Relaxed point defects in Tl4S3 (Pnma)

Each is one defect in a periodic cell, named by the atoms that it adds and removes. Nearby atoms may have rearranged, and its site needn't be the most stable one. Unless it was free, the lattice is the bulk crystal's, which may come from another functional.

One interstitial S atom (S37Tl48, charge +2), loosely relaxed in r2SCAN:
85
Lattice="0 12.5164 0 0 0 13.9485 14.2443 0 0" pbc="T T T"
Tl 4.635 1.023 0.244
Tl 4.741 5.242 0.252
Tl 4.787 9.323 0.299
Tl 1.18 1.079 1.311
Tl 1.178 5.261 1.306
Tl 1.184 9.419 1.266
S 13.302 3.15 1.546
S 13.304 11.492 1.53
S 13.305 7.347 1.585
S 7.43 1.02 1.692
S 7.564 5.24 1.816
S 7.555 9.368 1.896
S 3.96 3.156 2.243
S 3.995 7.251 2.346
S 3.939 11.45 2.278
Tl 10.94 1.042 2.47
Tl 10.905 5.235 2.52
Tl 10.895 9.363 2.517
Tl 6.473 3.141 2.812
Tl 6.429 11.47 2.877
Tl 6.494 7.275 2.983
Tl 13.635 3.139 4.04
Tl 13.639 11.451 4.03
Tl 13.604 7.312 4.088
Tl 3.855 1.088 4.527
Tl 3.829 5.155 4.541
Tl 3.797 9.377 4.524
S 11.171 11.454 4.747
S 11.173 3.115 4.776
S 11.148 7.271 4.845
S 0.513 1.033 5.047
S 0.498 5.214 5.088
S 0.49 9.387 5.12
Tl 8.502 0.999 5.197
S 6.37 3.069 5.321
S 6.318 11.511 5.406
S 6.293 7.265 5.497
Tl 8.422 5.161 5.74
Tl 8.368 9.384 5.727
Tl 12.072 1.01 6.714
Tl 11.985 5.186 6.785
Tl 11.965 9.401 6.78
Tl 2.318 7.26 7.03
Tl 2.259 11.483 7.027
Tl 2.142 3.109 7.083
S 9.159 1.3 8.052
Tl 5.655 3.592 8.152
Tl 5.633 11.165 8.202
Tl 5.987 7.308 8.454
S 7.235 1.109 8.725
S 13.745 7.286 8.695
S 7.984 9.485 8.725
S 13.847 11.47 8.703
S 13.754 3.081 8.77
S 8.118 5.167 8.761
S 3.193 1.057 8.992
S 3.054 5.216 9.035
S 3.15 9.324 8.979
Tl 10.424 7.342 9.602
Tl 10.562 11.391 9.593
Tl 10.544 3.339 9.658
Tl 0.671 9.34 9.726
Tl 0.739 1.015 9.763
Tl 0.596 5.218 9.77
Tl 7.728 9.415 11.234
Tl 7.581 1.041 11.312
Tl 7.74 5.203 11.253
Tl 3.335 3.119 11.405
Tl 3.35 7.268 11.387
Tl 3.343 11.432 11.394
S 10.079 1.099 11.699
S 10.234 5.262 11.957
S 10.186 9.367 11.96
S 6.629 7.309 12.241
S 0.995 9.361 12.229
S 1.035 0.991 12.266
S 0.91 5.16 12.267
S 6.609 3.186 12.368
S 6.591 11.432 12.363
Tl 13.102 3.037 12.534
Tl 13.128 11.434 12.507
Tl 13.067 7.271 12.567
Tl 9.434 11.524 13.846
Tl 9.426 3.093 13.87
Tl 9.403 7.326 13.89

One interstitial S atom (S37Tl48, charge -2), relaxed in r2SCAN:
85
Lattice="0 12.5164 0 0 0 13.9485 14.2443 0 0" pbc="T T T"
Tl 4.575 1.066 0.128
Tl 9.24 7.136 0.112
Tl 4.788 9.38 0.132
Tl 4.66 5.171 0.154
Tl 9.336 11.679 0.174
Tl 1.161 9.408 1.322
Tl 1.123 1.006 1.389
Tl 1.143 5.279 1.369
S 13.304 3.157 1.55
S 13.248 7.332 1.601
S 13.243 11.457 1.593
S 7.406 9.397 1.725
S 7.583 5.14 2.066
S 3.941 7.288 2.123
S 3.931 11.492 2.119
S 7.661 1.127 2.188
S 3.885 3.116 2.312
Tl 10.873 9.395 2.464
Tl 10.875 1.049 2.605
Tl 10.855 5.233 2.593
Tl 6.397 7.286 2.838
Tl 6.387 11.51 2.831
Tl 6.32 3.132 3.034
Tl 13.545 3.145 4.064
Tl 13.535 7.351 4.133
Tl 13.538 11.428 4.124
Tl 3.818 9.378 4.437
Tl 3.727 1.012 4.527
Tl 3.724 5.25 4.515
S 11.106 3.134 4.849
S 11.114 7.287 4.909
S 11.13 11.481 4.93
S 0.608 9.389 4.956
S 0.453 1.048 5.055
S 0.432 5.22 5.1
Tl 8.422 9.412 5.24
S 6.16 7.271 5.359
S 6.141 11.49 5.361
S 6.044 3.145 5.578
Tl 8.229 1.068 5.692
Tl 8.231 5.174 5.711
Tl 12.085 1.087 6.846
Tl 11.995 5.173 6.846
Tl 11.694 9.363 6.999
Tl 2.338 3.119 7.1
Tl 2.366 7.302 7.061
Tl 2.382 11.435 7.059
S 8.75 9.424 8.029
Tl 6.305 7.599 8.229
Tl 6.258 11.251 8.241
Tl 5.883 3.126 8.525
S 13.919 7.257 8.734
S 13.924 11.487 8.734
S 7.975 1.026 8.817
S 7.982 5.246 8.761
S 13.915 3.103 8.886
S 3.272 0.98 8.99
S 3.25 5.249 8.987
S 3.193 9.371 9.012
Tl 10.441 7.091 9.317
Tl 10.417 11.712 9.276
Tl 10.512 3.125 9.718
Tl 0.844 0.979 9.844
Tl 0.82 5.232 9.838
Tl 0.737 9.367 9.78
Tl 7.067 9.453 10.906
S 9.951 9.404 11.018
Tl 7.788 1.009 11.34
Tl 3.509 3.136 11.339
Tl 7.77 5.252 11.281
Tl 3.519 7.314 11.321
Tl 3.553 11.403 11.294
S 10.302 1.047 11.948
S 10.28 5.23 11.915
S 1.275 1.059 12.333
S 1.236 5.154 12.33
S 0.984 9.368 12.272
S 6.784 3.143 12.378
Tl 13.301 3.08 12.522
Tl 13.046 7.239 12.526
Tl 13.036 11.494 12.481
S 6.711 7.121 12.587
S 6.777 11.702 12.735
S 10.765 9.402 12.925
Tl 9.503 3.149 13.912

One interstitial S atom (S37Tl48, charge -4), relaxed in r2SCAN:
85
Lattice="0 12.5164 0 0 0 13.9485 14.2443 0 0" pbc="T T T"
Tl 4.817 5.236 0.005
Tl 4.856 0.95 0.113
Tl 4.819 9.436 0.103
S 12.739 7.265 0.926
Tl 0.989 5.597 1.204
Tl 0.726 9.208 1.293
S 7.494 9.166 1.334
S 7.514 1.3 1.388
Tl 1.222 0.979 1.51
S 7.524 5.214 1.734
S 13.531 3.332 1.798
S 13.056 11.5 1.831
S 3.878 3.173 1.911
S 3.948 7.252 1.933
S 3.909 11.456 2.007
Tl 10.87 1.373 2.307
Tl 11.031 5.264 2.532
Tl 10.774 9.18 2.481
Tl 6.359 3.131 2.67
Tl 6.425 7.345 2.672
Tl 6.682 11.453 2.972
Tl 14.127 7.168 3.922
S 9.801 11.721 3.923
Tl 3.598 5.222 4.191
Tl 3.615 9.432 4.214
Tl 3.718 0.931 4.262
Tl 13.675 3.145 4.298
Tl 13.606 11.445 4.271
S 11.386 7.255 4.738
S 11.164 2.957 4.896
S 5.98 3.201 5.177
S 6.087 7.253 5.18
S 0.473 1.015 5.282
Tl 8.247 5.204 5.372
S 11.188 11.441 5.398
S 0.529 9.575 5.472
Tl 7.716 0.803 5.749
Tl 7.817 9.614 5.7
S 0.424 4.919 5.774
S 5.389 11.391 5.985
Tl 11.899 5.232 6.785
Tl 12.229 9.019 6.856
Tl 12.062 1.23 7.038
Tl 2.422 7.308 7.039
Tl 2.528 3.046 7.072
Tl 2.544 11.539 7.107
Tl 5.982 3.162 8.255
Tl 5.929 7.349 8.256
S 8.068 5.253 8.388
S 8.068 1.077 8.644
S 14.051 7.26 8.662
S 8.084 9.386 8.652
Tl 5.801 11.462 8.793
S 13.785 3.071 9.037
S 3.31 5.184 9.051
S 3.194 9.388 9.119
S 13.646 11.493 9.087
Tl 10.457 7.348 9.341
S 3.191 1.036 9.37
Tl 10.516 3.142 9.459
Tl 10.441 11.476 9.462
Tl 0.859 5.147 9.746
Tl 0.739 9.418 9.773
Tl 0.727 0.992 9.972
Tl 7.812 5.26 10.922
Tl 7.884 1.052 11.156
Tl 7.841 9.357 11.185
Tl 3.329 7.342 11.443
Tl 3.421 3.102 11.549
S 10.287 5.275 11.541
Tl 3.322 11.451 11.634
S 6.517 7.266 11.841
S 10.304 9.387 11.844
S 10.347 1.068 11.854
S 6.694 3.197 11.984
Tl 13 7.27 12.099
S 1.021 5.192 12.274
S 0.936 9.429 12.31
S 6.836 11.484 12.285
S 0.924 1.021 12.521
Tl 12.998 11.46 12.641
Tl 13.105 3.18 12.692
Tl 9.347 3.254 13.771
Tl 9.734 7.214 13.806
Tl 9.455 11.471 13.92

One interstitial S atom (S37Tl48, charge +1, atomic moments summing to 0.7 μB), loosely relaxed in r2SCAN:
85
Lattice="0 12.5164 0 0 0 13.9485 14.2443 0 0" pbc="T T T"
Tl 4.654 1.025 0.23
Tl 4.723 5.251 0.241
Tl 4.775 9.332 0.277
Tl 1.186 1.075 1.323
Tl 1.175 5.255 1.306
Tl 1.188 9.413 1.282
S 13.304 3.153 1.54
S 13.311 11.494 1.529
S 13.304 7.339 1.577
S 7.425 1.025 1.684
S 7.545 5.247 1.811
S 7.535 9.371 1.886
S 3.949 3.148 2.223
S 3.982 7.275 2.333
S 3.932 11.456 2.26
Tl 10.926 1.041 2.463
Tl 10.898 5.231 2.495
Tl 10.889 9.376 2.501
Tl 6.456 3.145 2.807
Tl 6.422 11.473 2.871
Tl 6.475 7.284 2.98
Tl 13.616 3.138 4.043
Tl 13.62 11.457 4.035
Tl 13.587 7.306 4.084
Tl 3.858 1.073 4.527
Tl 3.823 5.165 4.53
Tl 3.795 9.388 4.531
S 11.16 3.118 4.766
S 11.131 7.288 4.816
S 11.165 11.457 4.758
S 0.514 1.036 5.036
S 0.486 5.214 5.088
S 0.483 9.385 5.106
Tl 8.514 1.027 5.163
S 6.346 3.088 5.321
S 6.325 11.518 5.392
S 6.275 7.27 5.493
Tl 8.407 5.163 5.743
Tl 8.367 9.391 5.721
Tl 12.059 1.018 6.736
Tl 11.961 5.192 6.775
Tl 11.957 9.399 6.779
Tl 2.308 7.258 7.039
Tl 2.254 11.472 7.049
Tl 2.201 3.098 7.069
S 9.142 1.224 8.026
Tl 5.679 3.582 8.149
Tl 5.644 11.141 8.198
Tl 6.006 7.316 8.46
S 7.222 1.093 8.746
S 13.813 3.077 8.732
S 13.739 7.273 8.711
S 8.042 9.486 8.729
S 13.85 11.466 8.71
S 8.12 5.185 8.759
S 3.21 1.035 9.022
S 3.125 9.321 9.014
S 3.075 5.218 9.051
Tl 10.593 3.315 9.646
Tl 10.434 7.335 9.621
Tl 10.571 11.396 9.588
Tl 0.658 9.333 9.741
Tl 0.752 1.014 9.763
Tl 0.618 5.207 9.768
Tl 7.754 9.423 11.236
Tl 7.596 1.049 11.315
Tl 7.761 5.212 11.257
Tl 3.347 3.115 11.406
Tl 3.346 7.271 11.389
Tl 3.349 11.427 11.403
S 10.087 1.074 11.723
S 10.224 5.286 12.007
S 10.209 9.368 11.973
S 6.627 7.322 12.225
S 0.97 9.356 12.246
S 1.025 0.995 12.269
S 0.915 5.15 12.27
S 6.625 3.193 12.377
S 6.607 11.435 12.367
Tl 13.095 3.041 12.534
Tl 13.116 11.433 12.512
Tl 13.055 7.258 12.562
Tl 9.424 3.106 13.869
Tl 9.385 7.34 13.925
Tl 9.44 11.521 13.855

One interstitial S atom (S37Tl48, charge -1, atomic moments summing to 0.7 μB), loosely relaxed in r2SCAN:
85
Lattice="0 12.5164 0 0 0 13.9485 14.2443 0 0" pbc="T T T"
Tl 4.608 1.06 0.148
Tl 9.218 7.148 0.095
Tl 9.304 11.66 0.138
Tl 4.731 5.193 0.173
Tl 4.762 9.38 0.154
Tl 1.138 9.412 1.342
Tl 1.104 1.024 1.39
Tl 1.153 5.272 1.37
S 13.278 3.165 1.552
S 13.25 7.327 1.616
S 13.234 11.471 1.606
S 7.453 9.393 1.816
S 7.538 5.162 2
S 7.624 1.106 2.104
S 3.929 7.298 2.139
S 3.933 11.493 2.126
S 3.895 3.119 2.231
Tl 10.855 9.39 2.537
Tl 10.875 1.044 2.593
Tl 10.867 5.244 2.579
Tl 6.378 7.29 2.869
Tl 6.377 11.509 2.856
Tl 6.328 3.127 2.991
Tl 13.551 3.147 4.063
Tl 13.544 7.347 4.144
Tl 13.533 11.43 4.134
Tl 3.777 9.385 4.446
Tl 3.72 1.024 4.511
Tl 3.723 5.228 4.5
S 11.101 3.135 4.827
S 11.113 7.293 4.915
S 11.115 11.472 4.936
S 0.577 9.393 5.009
S 0.444 1.049 5.07
S 0.432 5.215 5.115
Tl 8.346 9.389 5.337
S 6.131 7.251 5.389
S 6.134 11.49 5.387
S 6.052 3.132 5.525
Tl 8.243 1.067 5.672
Tl 8.237 5.16 5.696
Tl 12.08 1.1 6.825
Tl 12.002 5.161 6.831
Tl 11.693 9.367 6.996
Tl 2.322 3.114 7.101
Tl 2.368 7.298 7.077
Tl 2.371 11.435 7.085
S 8.676 9.441 8.135
Tl 6.216 7.557 8.274
Tl 6.194 11.304 8.28
Tl 5.863 3.131 8.47
S 7.974 5.242 8.725
S 13.908 7.259 8.749
S 7.985 1.055 8.769
S 13.915 11.474 8.753
S 13.89 3.101 8.881
S 3.259 0.995 9.009
S 3.243 5.238 8.999
S 3.203 9.362 9.04
Tl 10.459 7.041 9.308
Tl 10.447 11.769 9.278
Tl 10.544 3.129 9.721
Tl 0.825 0.987 9.843
Tl 0.807 5.22 9.831
Tl 0.739 9.358 9.795
Tl 7.381 9.453 10.878
S 10.111 9.408 11.067
Tl 7.783 5.237 11.241
Tl 7.795 1.045 11.285
Tl 3.504 11.412 11.324
Tl 3.495 3.132 11.356
Tl 3.485 7.295 11.351
S 10.29 1.038 11.945
S 10.276 5.249 11.91
S 1.242 1.065 12.337
S 1.223 5.133 12.327
S 1.006 9.355 12.291
S 6.78 3.152 12.367
S 6.746 7.242 12.415
Tl 13.278 3.085 12.528
Tl 13.1 7.2 12.545
Tl 13.108 11.506 12.499
S 6.766 11.6 12.524
S 10.837 9.384 12.977
Tl 9.515 3.155 13.91

One interstitial S atom (S37Tl48, charge -3, atomic moments summing to 0.7 μB), relaxed in r2SCAN:
85
Lattice="0 12.5164 0 0 0 13.9485 14.2443 0 0" pbc="T T T"
Tl 4.776 5.23 0.014
Tl 4.874 0.975 0.118
Tl 4.82 9.411 0.085
S 12.74 7.27 0.945
Tl 1.002 5.597 1.185
Tl 0.725 9.214 1.263
Tl 1.199 0.983 1.476
S 7.497 9.23 1.501
S 7.468 1.213 1.628
S 7.487 5.21 1.714
S 13.569 3.331 1.821
S 13.05 11.508 1.839
S 3.843 3.172 1.94
S 3.936 7.288 1.958
S 3.912 11.437 2.029
Tl 10.918 1.4 2.277
Tl 10.845 9.172 2.523
Tl 11.038 5.259 2.559
Tl 6.309 3.175 2.736
Tl 6.403 7.31 2.723
Tl 6.543 11.418 2.941
S 9.733 11.757 3.83
Tl 14.152 7.196 3.949
Tl 3.561 5.232 4.224
Tl 3.612 9.393 4.211
Tl 3.696 0.983 4.259
Tl 13.679 3.14 4.328
Tl 13.562 11.449 4.287
S 11.406 7.219 4.759
S 11.155 2.943 4.881
S 5.919 3.25 5.232
S 6.103 7.267 5.224
S 0.429 0.997 5.335
S 11.082 11.427 5.344
Tl 8.234 5.193 5.451
S 0.478 9.611 5.543
Tl 8.121 9.459 5.637
S 5.817 11.465 5.637
Tl 8.033 1.061 5.655
S 0.424 4.933 5.778
Tl 11.906 5.219 6.807
Tl 12.169 9.031 6.877
Tl 11.987 1.208 7.027
Tl 2.536 3.053 7.038
Tl 2.417 7.291 7.038
Tl 2.618 11.498 7.038
Tl 5.986 3.145 8.303
Tl 5.943 7.359 8.266
S 8.069 5.251 8.456
Tl 5.952 11.484 8.507
S 8.106 1.062 8.626
S 14.033 7.26 8.633
S 8.107 9.395 8.63
S 13.723 3.067 9.021
S 3.27 5.169 9.033
S 13.662 11.483 9.025
S 3.202 9.399 9.077
S 3.144 1 9.307
Tl 10.487 7.323 9.439
Tl 10.497 3.159 9.517
Tl 10.466 11.465 9.476
Tl 0.812 5.134 9.722
Tl 0.743 9.416 9.738
Tl 0.69 1 9.94
Tl 7.783 5.259 10.988
Tl 7.887 1.037 11.141
Tl 7.83 9.365 11.164
Tl 3.305 7.318 11.399
Tl 3.373 3.087 11.502
Tl 3.324 11.455 11.574
S 10.242 5.259 11.678
S 10.33 1.063 11.883
S 6.513 7.29 11.895
S 10.273 9.382 11.872
S 6.67 3.16 12.005
Tl 12.997 7.27 12.13
S 6.766 11.485 12.208
S 1.011 5.17 12.256
S 0.953 9.416 12.28
S 0.904 1.016 12.491
Tl 13.005 11.444 12.628
Tl 13.082 3.176 12.713
Tl 9.301 3.227 13.793
Tl 9.689 7.252 13.852
Tl 9.433 11.469 13.932

Tl in place of one S atom (S35Tl49, charge +1), relaxed in r2SCAN:
84
Lattice="0 12.5164 0 0 0 13.9485 14.2443 0 0" pbc="T T T"
Tl 4.811 1.037 0.059
Tl 4.735 5.163 0.067
Tl 4.72 9.426 0.081
Tl 11.666 1.025 0.41
Tl 1.255 1.037 1.308
Tl 1.127 5.262 1.321
Tl 1.128 9.349 1.305
S 13.232 3.136 1.52
S 13.142 7.311 1.508
S 13.221 11.456 1.558
S 7.337 1.046 1.8
S 7.406 9.432 1.806
S 7.442 5.186 1.876
S 3.84 3.129 2.083
S 3.842 7.284 2.06
S 3.833 11.475 2.089
Tl 10.8 9.382 2.549
Tl 10.775 5.222 2.565
Tl 6.285 7.313 2.808
Tl 6.255 3.122 2.924
Tl 6.252 11.488 2.923
Tl 10.244 1.036 3.273
Tl 13.464 3.091 4.047
Tl 13.506 7.299 4.005
Tl 13.465 11.496 4.081
Tl 3.629 1.034 4.398
Tl 3.619 5.231 4.36
Tl 3.609 9.352 4.359
S 11.066 7.292 4.808
S 11.094 3.186 5.003
S 0.385 5.204 5.026
S 11.084 11.405 5.016
S 0.4 1.041 5.054
S 0.37 9.377 5.058
S 6.049 7.304 5.325
S 6.047 3.107 5.437
S 6.052 11.47 5.432
Tl 8.201 5.217 5.573
Tl 8.2 9.372 5.578
Tl 8.104 1.044 5.654
Tl 12.098 5.312 6.836
Tl 12.022 9.269 6.835
Tl 12.014 1.038 6.969
Tl 2.417 3.124 7.02
Tl 2.357 7.28 7.012
Tl 2.43 11.439 7.023
Tl 5.962 7.336 8.276
S 8.417 1.084 8.469
Tl 6.155 3.028 8.514
Tl 6.156 11.668 8.517
S 8.175 5.312 8.582
S 8.18 9.375 8.571
S 13.921 3.121 8.772
S 13.925 7.275 8.771
S 13.914 11.439 8.772
S 3.269 1.022 8.954
S 3.298 5.208 8.968
S 3.294 9.359 8.966
Tl 10.357 3.4 9.231
Tl 10.377 11.267 9.262
Tl 0.836 1.015 9.741
Tl 0.865 5.194 9.741
Tl 10.551 7.327 9.659
Tl 0.858 9.36 9.73
Tl 7.748 5.261 11.099
Tl 7.74 9.407 11.086
Tl 8.612 1.083 11.325
Tl 3.534 3.081 11.273
Tl 3.489 7.28 11.322
Tl 3.524 11.47 11.283
S 10.2 5.153 11.896
S 10.189 9.495 11.903
S 6.667 3.163 12.001
S 6.665 11.521 11.969
S 6.675 7.337 12.157
S 1.045 1.007 12.266
Tl 13.246 3.201 12.265
S 1.068 5.193 12.278
S 1.057 9.343 12.267
Tl 13.234 11.326 12.27
Tl 13.145 7.262 12.457
Tl 9.464 7.327 13.8
Tl 8.981 3.335 13.913
Tl 8.941 11.312 13.915

Tl in place of one S atom (S35Tl49, charge +3), relaxed in r2SCAN:
84
Lattice="0 12.5164 0 0 0 13.9485 14.2443 0 0" pbc="T T T"
Tl 4.728 5.208 0.11
Tl 4.844 0.979 0.209
Tl 4.862 9.466 0.216
Tl 1.207 5.359 1.386
Tl 1.212 1.069 1.452
Tl 1.098 9.492 1.46
S 13.363 3.201 1.646
S 7.524 5.249 1.718
S 13.252 7.389 1.658
S 13.163 11.58 1.722
S 7.503 1.067 1.844
S 7.559 9.408 1.899
S 3.89 3.113 2.113
Tl 11.117 1.255 2.24
S 3.932 7.327 2.153
S 4.043 11.479 2.322
Tl 10.89 5.262 2.518
Tl 10.823 9.442 2.609
Tl 6.352 3.228 2.76
Tl 6.411 7.289 2.83
Tl 6.492 11.475 3.025
Tl 13.663 3.208 4.156
Tl 13.564 7.33 4.16
Tl 13.448 11.525 4.235
Tl 3.75 5.226 4.439
Tl 3.681 9.314 4.412
Tl 3.83 1.127 4.503
Tl 8.64 1.388 4.78
S 11.204 3.187 4.874
S 11.126 7.291 4.928
S 11.014 11.46 5.087
S 0.444 1.063 5.194
S 0.507 5.281 5.208
S 0.427 9.438 5.168
S 6.233 3.191 5.287
S 6.097 7.261 5.344
Tl 8.336 9.134 5.535
S 6.556 11.606 5.555
Tl 8.295 5.257 5.669
Tl 12.06 1.165 6.936
Tl 11.983 5.238 6.875
Tl 11.969 9.343 6.932
Tl 2.233 3.105 7.111
Tl 2.327 7.306 7.121
Tl 2.122 11.471 7.066
Tl 8.759 12.07 7.492
Tl 5.733 3.197 8.232
Tl 5.915 7.289 8.328
Tl 5.402 11.292 8.428
S 7.964 5.111 8.635
S 8.092 9.443 8.575
S 13.905 3.124 8.828
S 13.902 7.286 8.81
S 13.893 11.47 8.815
S 3.207 1.007 9.089
S 3.279 5.192 9.06
S 3.201 9.389 9.128
Tl 10.414 7.279 9.588
Tl 10.583 3.301 9.684
Tl 0.758 1.036 9.888
Tl 0.792 5.209 9.851
Tl 0.715 9.363 9.896
Tl 10.907 11.355 9.953
Tl 7.425 1.055 10.456
Tl 7.645 5.206 11.138
Tl 7.739 9.45 11.095
Tl 3.434 3.081 11.424
Tl 3.433 7.293 11.417
S 9.982 1.071 11.535
Tl 3.322 11.451 11.571
S 10.141 5.237 11.868
S 10.208 9.343 11.896
S 6.621 7.356 12.125
S 6.599 11.468 12.111
S 6.591 3.132 12.166
S 0.995 1.013 12.395
S 1.031 5.172 12.352
S 0.974 9.387 12.396
Tl 13.142 3.11 12.613
Tl 13.094 7.234 12.626
Tl 13.14 11.463 12.709
Tl 9.18 2.997 13.591
Tl 9.183 11.651 13.666
Tl 9.295 7.321 13.833

Tl in place of one S atom (S35Tl49, charge -1), relaxed in r2SCAN:
84
Lattice="0 12.5164 0 0 0 13.9485 14.2443 0 0" pbc="T T T"
Tl 4.859 1.019 0.028
Tl 9.691 3.155 0.036
Tl 9.792 11.48 0.044
Tl 4.893 5.2 0.086
Tl 4.872 9.349 0.071
Tl 0.604 1.084 1.319
Tl 0.836 9.544 1.296
S 12.808 11.448 1.279
S 12.813 3.2 1.392
Tl 0.826 5.123 1.434
S 13.126 7.359 1.592
S 7.424 1.019 1.899
S 7.435 5.189 1.931
S 3.88 7.28 1.949
S 7.431 9.375 1.892
S 3.88 3.085 1.977
S 3.873 11.482 1.963
Tl 10.636 1.065 2.734
Tl 10.76 5.271 2.704
Tl 10.771 9.42 2.753
Tl 6.275 3.102 2.926
Tl 6.277 7.292 2.926
Tl 6.267 11.45 2.908
Tl 3.266 1.015 3.968
Tl 13.716 11.753 3.983
Tl 13.461 2.791 4.12
Tl 13.51 7.328 4.13
Tl 3.454 5.22 4.187
Tl 3.442 9.342 4.174
S 10.751 3.216 4.902
S 11.054 11.514 4.892
S 0.332 5.204 4.984
S 11.05 7.323 5.007
S 0.37 9.327 5.175
S 5.887 3.078 5.427
S 5.893 7.332 5.406
S 5.88 11.453 5.408
Tl 7.985 1.017 5.541
Tl 8.176 5.194 5.601
Tl 8.151 9.369 5.606
Tl 0.522 0.976 6.517
Tl 11.234 1.107 6.796
Tl 12.04 5.155 6.758
Tl 12.062 9.508 6.789
Tl 2.258 7.265 6.92
Tl 2.966 3.182 7.147
Tl 3.019 11.363 7.125
Tl 6.031 7.314 8.395
Tl 6.236 3.151 8.488
Tl 6.253 11.518 8.488
S 8.359 1.086 8.577
S 8.279 5.253 8.63
S 8.279 9.391 8.615
S 13.927 7.264 8.705
S 13.978 3.032 8.761
S 13.964 11.534 8.767
S 3.308 5.215 9.088
S 3.293 9.307 9.062
S 3.352 1.02 9.159
Tl 10.617 7.331 9.466
Tl 10.725 3.224 9.637
Tl 10.72 11.425 9.619
Tl 0.818 5.179 9.743
Tl 0.808 9.365 9.709
Tl 0.898 1.028 9.936
Tl 8.024 1.058 11.151
Tl 7.969 5.229 11.16
Tl 7.955 9.399 11.15
Tl 3.474 11.383 11.422
Tl 3.468 3.169 11.454
Tl 3.381 7.267 11.469
S 10.375 9.375 11.944
S 6.684 11.509 11.901
S 10.419 1.063 11.955
S 6.726 3.128 11.979
S 10.384 5.256 11.975
S 6.775 7.314 12.124
S 1.068 9.337 12.238
S 1.06 5.22 12.266
S 1.15 1.031 12.427
Tl 13.14 3.138 12.438
Tl 13.156 11.454 12.367
Tl 13.127 7.278 12.529
Tl 9.484 7.335 13.943

Tl in place of one S atom (S35Tl49, charge -3), relaxed in r2SCAN:
84
Lattice="0 12.5164 0 0 0 13.9485 14.2443 0 0" pbc="T T T"
Tl 4.726 1.038 0.035
Tl 4.782 5.276 0.168
Tl 4.78 9.313 0.157
Tl 0.942 9.496 1.321
Tl 0.844 1.048 1.387
Tl 0.961 5.157 1.354
S 13.007 11.443 1.408
S 13.061 3.165 1.464
S 13.165 7.318 1.527
S 7.31 1.049 1.662
S 7.408 5.278 1.946
S 7.391 9.319 1.896
S 3.83 3.108 2.029
S 3.844 11.492 2.03
S 3.768 7.301 2.292
Tl 10.858 1.064 2.368
Tl 10.849 5.132 2.53
Tl 10.821 9.479 2.501
Tl 6.286 3.134 2.829
Tl 6.302 11.467 2.814
Tl 6.23 7.309 3.033
Tl 3.498 1.043 4.147
Tl 13.478 7.324 4.067
Tl 13.66 11.792 4.086
Tl 13.69 2.816 4.158
Tl 3.468 9.439 4.327
Tl 3.496 5.184 4.359
S 10.93 11.483 4.726
S 10.953 3.132 4.772
S 11.016 7.299 4.868
Tl 8.41 1.066 5.014
S 0.376 5.3 5.046
S 0.35 9.338 5.091
S 5.971 3.069 5.336
S 6.026 11.5 5.322
S 6.005 7.297 5.531
Tl 8.202 5.196 5.607
Tl 8.22 9.382 5.626
Tl 0.651 0.962 6.523
Tl 11.526 1.028 6.663
Tl 11.985 5.141 6.694
Tl 11.974 9.495 6.684
Tl 2.185 7.299 6.919
Tl 3.152 3.137 7.264
Tl 3.279 11.418 7.266
S 8.922 1.071 7.861
Tl 6.558 2.851 8.219
Tl 6.595 11.816 8.192
Tl 5.942 7.312 8.503
S 8.182 5.166 8.684
S 13.925 7.29 8.72
S 8.161 9.465 8.685
S 13.982 3.014 8.764
S 13.953 11.538 8.806
S 3.297 5.257 9.123
S 3.31 9.307 9.163
S 3.383 1.022 9.331
Tl 10.625 3.09 9.629
Tl 10.561 7.31 9.602
Tl 10.62 11.524 9.635
Tl 0.79 5.159 9.73
Tl 0.801 9.404 9.736
Tl 0.885 1.023 9.978
Tl 7.42 1.051 10.89
Tl 7.805 5.196 11.204
Tl 7.8 9.433 11.205
Tl 3.51 3.22 11.477
Tl 3.301 7.272 11.538
Tl 3.496 11.351 11.515
S 10.11 1.054 11.802
S 10.266 5.284 11.945
S 10.259 9.331 11.95
S 6.632 7.313 12.082
S 0.96 5.183 12.255
S 0.983 9.355 12.262
S 1.061 1.019 12.465
Tl 13 3.079 12.507
S 6.638 3.361 12.474
Tl 13.08 7.281 12.492
S 6.648 11.269 12.475
Tl 12.997 11.48 12.469
Tl 9.33 3.061 13.798
Tl 9.343 11.567 13.795
Tl 9.37 7.303 13.929
